Relaxed surfaces of Hf2SnC (P63/mmc)

Miller indices refer to the conventional cell with roughly a = 3.3 Å, c = 14.4 Å. A slab's termination, or an adsorbate's site, needn't be the most stable one. Unless it was free, the lattice is the bulk crystal's, which may come from another functional.

A (0001) slab (2 C, 4 Hf and 2 Sn atoms), relaxed in RPBE with the first 4 atoms held:
8
Lattice="3.3586 0 0 -1.6793 2.9087 0 0 0 27.2294" pbc="T T F"
Hf 0 1.939 6.241
C 0 0 7.479
Hf 1.679 0.97 8.708
Sn 0 1.939 11.151
Hf 1.679 0.97 13.579
C 0 0 14.809
Hf 0 1.939 16.043
Sn 1.679 0.97 18.668

A (0001) slab with H added as an adsorbate (8 C, 1 H, 16 Hf and 8 Sn atoms), relaxed in RPBE with the first 16 atoms held:
33
Lattice="6.7173 0 0 -3.3586 5.8173 0 0 0 27.2294" pbc="T T F"
Sn 1.679 0.97 6.057
Sn 5.038 0.97 6.057
Sn 0 3.878 6.057
Sn 3.359 3.878 6.057
Hf 0 1.939 8.683
Hf 3.359 1.939 8.683
Hf -1.679 4.848 8.683
Hf 1.679 4.848 8.683
C 0 0 9.914
C 3.359 0 9.914
C -1.679 2.909 9.914
C 1.679 2.909 9.914
Hf 1.679 0.97 11.151
Hf 5.038 0.97 11.151
Hf 0 3.878 11.151
Hf 3.359 3.878 11.151
Sn -0.002 1.94 13.592
Sn 3.361 1.94 13.592
Sn -1.679 4.845 13.592
Sn 1.679 4.848 13.594
Hf 1.679 0.97 16.044
Hf 5.038 0.978 16.057
Hf -0.007 3.874 16.057
Hf 3.366 3.874 16.057
C 0.003 0.001 17.285
C 3.356 0.001 17.285
C -1.679 2.909 17.282
C 1.679 2.906 17.285
Hf 0.006 1.936 18.519
Hf 3.353 1.936 18.519
Hf 1.679 4.848 18.514
Hf -1.679 4.854 18.519
H 1.679 0.97 19.484

A (0001) slab with H added as an adsorbate (8 C, 1 H, 16 Hf and 8 Sn atoms), relaxed in RPBE with the first 16 atoms held:
33
Lattice="6.7173 0 0 -3.3586 5.8173 0 0 0 27.2294" pbc="T T F"
Sn 1.679 0.97 6.057
Sn 5.038 0.97 6.057
Sn 0 3.878 6.057
Sn 3.359 3.878 6.057
Hf 0 1.939 8.683
Hf 3.359 1.939 8.683
Hf -1.679 4.848 8.683
Hf 1.679 4.848 8.683
C 0 0 9.914
C 3.359 0 9.914
C -1.679 2.909 9.914
C 1.679 2.909 9.914
Hf 1.679 0.97 11.151
Hf 5.038 0.97 11.151
Hf 0 3.878 11.151
Hf 3.359 3.878 11.151
Sn 0.002 1.938 13.59
Sn 3.357 1.938 13.59
Sn -1.679 4.85 13.59
Sn 1.679 4.848 13.581
Hf 5.038 0.96 16.043
Hf 0.008 3.883 16.043
Hf 3.351 3.883 16.043
Hf 1.679 0.97 16.06
C -1.679 2.909 17.19
C 0.007 0.004 17.286
C 3.351 0.004 17.286
C 1.679 2.9 17.286
Hf -0.041 1.963 18.522
Hf 3.399 1.963 18.522
Hf -1.679 4.801 18.522
Hf 1.679 4.848 18.5
H -1.679 2.909 19.674
